Relaxed surfaces of BiCs3Au4BaSr (R3m)

Miller indices refer to the conventional cell with roughly a = 5.8 Å, c = 36.6 Å. A slab's termination, or an adsorbate's site, needn't be the most stable one. Unless it was free, the lattice is the bulk crystal's, which may come from another functional.

A (0001) slab (8 Au, 2 Ba, 2 Bi, 6 Cs and 2 Sr atoms), relaxed in r2SCAN+rVV10 with the first 8 atoms held:
20
Lattice="5.7535 0 0 0 9.9653 0 0 0 28.4661" pbc="T T F"
Cs 0 0 11.933
Cs 2.877 4.983 11.933
Au 0 3.322 13.627
Au 2.877 8.304 13.627
Ba 2.877 1.661 14.395
Ba 0 6.644 14.395
Bi 0 0 15.753
Bi 2.877 4.983 15.753
Au 0 0.043 8.396
Cs 2.877 8.422 9.369
Cs 0 3.224 9.543
Au 0 6.622 10.88
Au 2.877 1.687 10.966
Sr 2.877 8.321 16.785
Sr 0 3.307 16.985
Au 2.877 1.54 17.728
Au 0 6.721 17.724
Cs 0 9.934 19.602
Cs 2.877 5.057 19.664
Au 0 3.304 20.066

A (0001) slab (4 Au, 1 Ba, 1 Bi, 3 Cs and 1 Sr atoms), relaxed in r2SCAN+rVV10 with the first 4 atoms held:
10
Lattice="5.7535 0 0 -2.8767 4.9827 0 0 0 27.0586" pbc="T T F"
Au 0 0 12.22
Ba 0 3.322 12.988
Bi 2.877 1.661 14.345
Sr 0 0 15.574
Cs 0 0 8.265
Au 0 3.322 9.405
Cs 2.877 1.661 10.633
Au 0 3.322 16.145
Cs 2.877 1.661 18.405
Au 0 0 18.588

A (1 0 -1 10) slab (16 Au, 4 Ba, 4 Bi, 12 Cs and 4 Sr atoms), relaxed in r2SCAN+rVV10 with the first 20 atoms held:
40
Lattice="5.7535 0 0 0 20.5409 0 0 0 25.7471" pbc="T T F"
Au 2.877 17.008 11.122
Sr 0 2.469 11.341
Cs 0 6.61 11.297
Au 2.877 12.765 11.307
Bi 2.877 0.403 11.358
Cs 0 10.608 11.448
Cs 0 14.668 11.514
Ba 0 18.803 11.478
Au 2.877 8.437 11.609
Au 2.877 4.267 11.694
Au 0 0.496 14.054
Cs 2.877 10.638 14.229
Au 0 16.794 14.238
Bi 0 4.432 14.289
Sr 2.877 6.498 14.273
Ba 2.877 2.291 14.41
Cs 2.877 14.637 14.38
Cs 2.877 18.697 14.446
Au 0 12.466 14.541
Au 0 8.296 14.625
Cs 2.877 2.385 8.033
Cs 2.877 10.656 8.278
Bi 0 16.973 8.346
Au 0 8.6 8.407
Cs 2.877 6.412 8.572
Au 0 12.967 8.561
Ba 2.877 14.91 8.624
Sr 2.877 18.973 8.603
Au 0 4.253 8.731
Au 0 0.22 8.892
Au 2.877 4.593 16.861
Sr 0 10.365 16.972
Au 2.877 0.398 17.151
Au 2.877 12.126 17.224
Ba 0 6.344 17.255
Bi 2.877 8.468 17.312
Au 2.877 16.672 17.338
Cs 0 18.819 17.257
Cs 0 2.358 17.626
Cs 0 14.558 17.579

A (10-14) slab (12 Au, 3 Ba, 3 Bi, 9 Cs and 3 Sr atoms), relaxed in r2SCAN+rVV10 with the first 10 atoms held:
30
Lattice="5.7535 0 0 0 13.7917 0 0 0 28.9468" pbc="T T F"
Au 2.877 7.939 12.556
Cs 2.877 0.853 12.661
Ba 0 9.412 13.642
Au 0 2.374 13.72
Bi 2.877 11.402 14.444
Cs 2.877 4.407 14.498
Au 0 6.42 15.287
Sr 0 13.279 15.307
Cs 2.877 8.054 16.284
Au 2.877 0.964 16.39
Cs 0 12.047 7.901
Au 0 5.383 8.632
Ba 2.877 6.958 9.346
Au 2.877 13.478 9.324
Cs 0 2.022 9.888
Bi 0 9.059 10.052
Au 2.877 4.008 10.772
Sr 2.877 10.88 11.095
Cs 0 5.622 11.996
Au 0 12.375 11.97
Cs 0 3.289 16.936
Au 0 10.317 17.008
Ba 2.877 11.799 17.894
Au 2.877 4.838 18.211
Bi 0 13.759 18.86
Cs 0 6.741 19.212
Sr 2.877 1.952 19.451
Au 2.877 9.073 19.743
Au 0 3.275 20.26
Cs 0 10.685 21.013

A (10-17) slab (24 Au, 6 Ba, 6 Bi, 18 Cs and 6 Sr atoms), relaxed in r2SCAN+rVV10 with the first 22 atoms held:
60
Lattice="11.507 0 0 -2.8767 16.7703 0 0 0 27.1528" pbc="T T F"
Bi 2.877 3.463 11.781
Bi 8.63 3.463 11.781
Sr 0 5.5 12.126
Sr 5.753 5.5 12.126
Au 2.877 7.208 12.787
Au 8.63 7.208 12.787
Cs 0 9.584 12.806
Cs 5.753 9.584 12.806
Au 2.877 11.328 13.433
Au 8.63 11.328 13.433
Cs 0 13.494 13.654
Cs 5.753 13.494 13.654
Au 2.877 15.643 13.892
Au 8.63 15.643 13.892
Cs 2.877 0.71 14.429
Cs 8.63 0.71 14.429
Au 0 3.082 14.451
Au 5.753 3.082 14.451
Ba 2.877 4.787 15.116
Ba 8.63 4.787 15.116
Bi 0 6.917 15.372
Bi 5.753 6.917 15.372
Bi 0.012 1.097 7.893
Cs 2.804 5.818 8.725
Cs 8.688 5.85 8.754
Sr 3.011 1.738 8.937
Sr 8.514 1.75 8.926
Au 5.758 3.349 9.34
Au -0.025 3.52 9.458
Au 0.014 7.647 9.844
Au 5.733 7.589 9.815
Cs 8.633 14.31 9.872
Cs 2.876 9.852 10.07
Cs 8.631 9.852 10.071
Au -0.062 12.071 10.321
Au 5.817 12.064 10.317
Cs 2.878 14.03 10.443
Au 0.103 16.288 11.073
Au 5.658 16.291 11.062
Ba -0.001 1.285 11.691
Ba 5.763 1.336 11.831
Sr 2.875 8.884 15.43
Sr 8.633 8.938 15.536
Au 0.211 10.598 16.168
Au 5.551 10.585 16.173
Cs 8.629 13.134 16.676
Cs 2.885 12.926 16.891
Au 0.073 15.093 16.912
Au 5.684 15.1 16.911
Cs 0.007 0.372 17.262
Cs 5.748 0.411 17.268
Au 8.641 2.475 17.471
Au 2.868 2.554 17.505
Au 8.627 6.75 17.89
Au 2.874 6.955 17.956
Cs -0.052 4.393 18.355
Cs 5.806 4.388 18.354
Ba -0.088 8.461 18.49
Ba 5.837 8.451 18.495
Bi 8.624 10.204 18.695
